Relaxed structures: Pnma SnSe(100) on P63/mmc MoTe2(0001)

4 cells of SnSe(100) on 7 of MoTe2(0001), with [02-1] along [5-4-10]; the film is strained by +1.8% and −1.2% in the plane and −0.2% along its normal. The learned potential PET-MAD placed the film on the substrate, for up to three pairs of terminations. DFT then relaxed up to 6 Å on each side of the interface, with the rest of the substrate held and the rest of the film rigid, and the same atoms of each slab alone.

The interface (28 Mo, 32 Se, 32 Sn and 56 Te atoms), relaxed in r2SCAN+rVV10:
148
Lattice="-1.7729 9.2123 0 -7.0916 -6.1415 0 0 0 64" pbc="T T F"
Te -7.097 -2.047 7.774
Te -3.551 -2.047 7.774
Te -5.324 1.024 7.774
Te -1.778 1.024 7.774
Te -7.097 4.094 7.774
Te -3.551 4.094 7.774
Te -1.778 7.165 7.774
Mo -7.099 -4.094 9.563
Mo -5.326 -1.023 9.563
Mo -1.78 -1.023 9.563
Mo -7.099 2.048 9.563
Mo -3.553 2.048 9.563
Mo -5.326 5.119 9.563
Mo -1.78 5.119 9.563
Te -7.098 -2.047 11.357
Te -3.552 -2.047 11.357
Te -5.325 1.023 11.357
Te -1.779 1.023 11.357
Te -7.098 4.094 11.357
Te -3.552 4.094 11.357
Te -1.779 7.165 11.357
Te -7.092 -4.094 14.835
Te -5.319 -1.024 14.835
Te -1.773 -1.024 14.835
Te -7.092 2.047 14.835
Te -3.546 2.047 14.835
Te -5.319 5.118 14.835
Te -1.773 5.118 14.835
Mo -7.092 -2.047 16.631
Mo -3.546 -2.047 16.631
Mo -5.319 1.024 16.631
Mo -1.773 1.024 16.631
Mo -7.092 4.094 16.631
Mo -3.546 4.094 16.631
Mo -1.773 7.165 16.631
Te -7.092 -4.094 18.426
Te -5.319 -1.024 18.426
Te -1.773 -1.024 18.426
Te -7.092 2.047 18.426
Te -3.546 2.047 18.426
Te -5.319 5.118 18.426
Te -1.773 5.118 18.426
Te -7.092 -2.047 21.955
Te -3.546 -2.047 21.955
Te -5.319 1.024 21.955
Te -1.773 1.024 21.955
Te -7.092 4.094 21.955
Te -3.546 4.094 21.955
Te -1.773 7.165 21.955
Mo -7.092 -4.094 23.75
Mo -5.319 -1.024 23.75
Mo -1.773 -1.024 23.75
Mo -7.092 2.047 23.75
Mo -3.546 2.047 23.75
Mo -5.319 5.118 23.75
Mo -1.773 5.118 23.75
Te -7.092 -2.047 25.546
Te -3.546 -2.047 25.546
Te -5.319 1.024 25.546
Te -1.773 1.024 25.546
Te -7.092 4.094 25.546
Te -3.546 4.094 25.546
Te -1.773 7.165 25.546
Te -7.083 -4.116 29.041
Te -5.321 -1.05 29.045
Te -1.774 -1.048 29.044
Te -7.087 2.022 29.043
Te -3.542 2.026 29.041
Te -5.317 5.096 29.042
Te -1.772 5.094 29.044
Mo -7.094 -2.076 30.841
Mo -3.553 -2.076 30.841
Mo -5.314 0.994 30.836
Mo -1.763 1.003 30.83
Mo -7.086 4.067 30.837
Mo -3.548 4.072 30.836
Mo -1.77 7.139 30.835
Te -7.082 -4.126 32.635
Te -5.325 -1.046 32.636
Te -1.774 -1.041 32.614
Te -7.083 2.019 32.629
Te -3.536 2.022 32.619
Te -5.319 5.091 32.638
Te -1.779 5.095 32.629
Sn -7.726 -2.349 35.976
Sn -4.188 0.723 35.971
Sn -6.829 3.823 35.959
Sn -3.31 6.838 35.985
Se -7.655 0.409 36.239
Se -1.452 0.4 36.231
Se -4.978 -2.642 36.261
Se -4.093 3.487 36.251
Se -7.221 3.477 38.641
Se -4.557 0.411 38.662
Se -1.01 3.472 38.66
Se -3.666 6.547 38.678
Sn -7.288 0.731 38.949
Sn -1.087 0.72 38.942
Sn -4.621 -2.337 38.972
Sn -3.739 3.794 38.965
Sn -6.827 -1.558 41.664
Sn -3.281 1.513 41.664
Sn -5.94 4.584 41.664
Sn -2.394 7.654 41.664
Se -6.872 -4.295 42.014
Se -3.326 -1.224 42.014
Se -5.986 1.847 42.014
Se -2.44 4.918 42.014
Se -6.43 -1.223 44.39
Se -2.884 1.848 44.39
Se -5.544 4.919 44.39
Se -1.998 7.99 44.39
Sn -7.272 -4.63 44.741
Sn -3.726 -1.559 44.741
Sn -6.385 1.512 44.741
Sn -2.839 4.583 44.741
Sn -7.705 -2.32 47.399
Sn -4.159 0.751 47.399
Sn -6.819 3.821 47.399
Sn -3.273 6.892 47.399
Se -5.004 -2.651 47.752
Se -7.663 0.42 47.752
Se -1.458 0.42 47.752
Se -4.117 3.491 47.752
Se -4.56 0.422 50.124
Se -7.22 3.493 50.124
Se -1.014 3.493 50.124
Se -3.674 6.563 50.124
Sn -4.603 -2.32 50.476
Sn -7.262 0.751 50.476
Sn -1.057 0.751 50.476
Sn -3.717 3.822 50.476
Sn -6.793 -1.534 53.194
Sn -3.247 1.537 53.194
Sn -5.906 4.607 53.194
Sn -2.361 7.678 53.194
Se -6.86 -4.273 53.505
Se -3.314 -1.202 53.505
Se -5.973 1.868 53.505
Se -2.427 4.939 53.505
Se -6.414 -1.2 55.891
Se -2.869 1.871 55.891
Se -5.528 4.942 55.891
Se -1.982 8.012 55.891
Sn -7.23 -4.593 56.203
Sn -3.684 -1.522 56.203
Sn -6.343 1.549 56.203
Sn -2.798 4.619 56.203

The strained slab of Pnma SnSe(100) alone (32 Se and 32 Sn atoms), relaxed in r2SCAN+rVV10:
64
Lattice="-1.7729 9.2123 0 -7.0916 -6.1415 0 0 0 33.6" pbc="T T F"
Sn -7.757 -2.381 6.694
Sn -4.21 0.69 6.695
Sn -6.87 3.761 6.694
Sn -3.325 6.832 6.694
Se -5.027 -2.702 6.989
Se -7.686 0.369 6.989
Se -1.48 0.369 6.99
Se -4.14 3.44 6.989
Se -4.582 0.373 9.371
Se -7.242 3.444 9.371
Se -1.037 3.444 9.371
Se -3.696 6.515 9.371
Sn -4.652 -2.376 9.688
Sn -7.31 0.695 9.688
Sn -1.105 0.695 9.688
Sn -3.765 3.766 9.688
Sn -6.845 -1.578 12.392
Sn -3.3 1.493 12.392
Sn -5.959 4.564 12.392
Sn -2.413 7.634 12.392
Se -6.891 -4.315 12.741
Se -3.345 -1.244 12.741
Se -6.005 1.827 12.741
Se -2.459 4.897 12.741
Se -6.449 -1.243 15.117
Se -2.903 1.828 15.117
Se -5.563 4.899 15.117
Se -2.017 7.97 15.117
Sn -7.291 -4.65 15.469
Sn -3.745 -1.579 15.469
Sn -6.404 1.492 15.469
Sn -2.858 4.563 15.469
Sn -7.724 -2.34 18.126
Sn -4.178 0.73 18.126
Sn -6.838 3.801 18.126
Sn -3.292 6.872 18.126
Se -5.023 -2.671 18.479
Se -7.682 0.4 18.479
Se -1.477 0.4 18.479
Se -4.136 3.471 18.479
Se -4.579 0.402 20.852
Se -7.239 3.472 20.852
Se -1.033 3.472 20.852
Se -3.693 6.543 20.852
Sn -4.622 -2.34 21.204
Sn -7.281 0.731 21.204
Sn -1.076 0.731 21.204
Sn -3.736 3.802 21.204
Sn -6.812 -1.554 23.922
Sn -3.266 1.517 23.922
Sn -5.925 4.587 23.922
Sn -2.38 7.658 23.922
Se -6.878 -4.293 24.233
Se -3.333 -1.223 24.233
Se -5.992 1.848 24.233
Se -2.446 4.919 24.233
Se -6.433 -1.22 26.618
Se -2.887 1.851 26.618
Se -5.547 4.922 26.618
Se -2.001 7.992 26.618
Sn -7.249 -4.613 26.93
Sn -3.703 -1.542 26.93
Sn -6.362 1.528 26.93
Sn -2.816 4.599 26.93
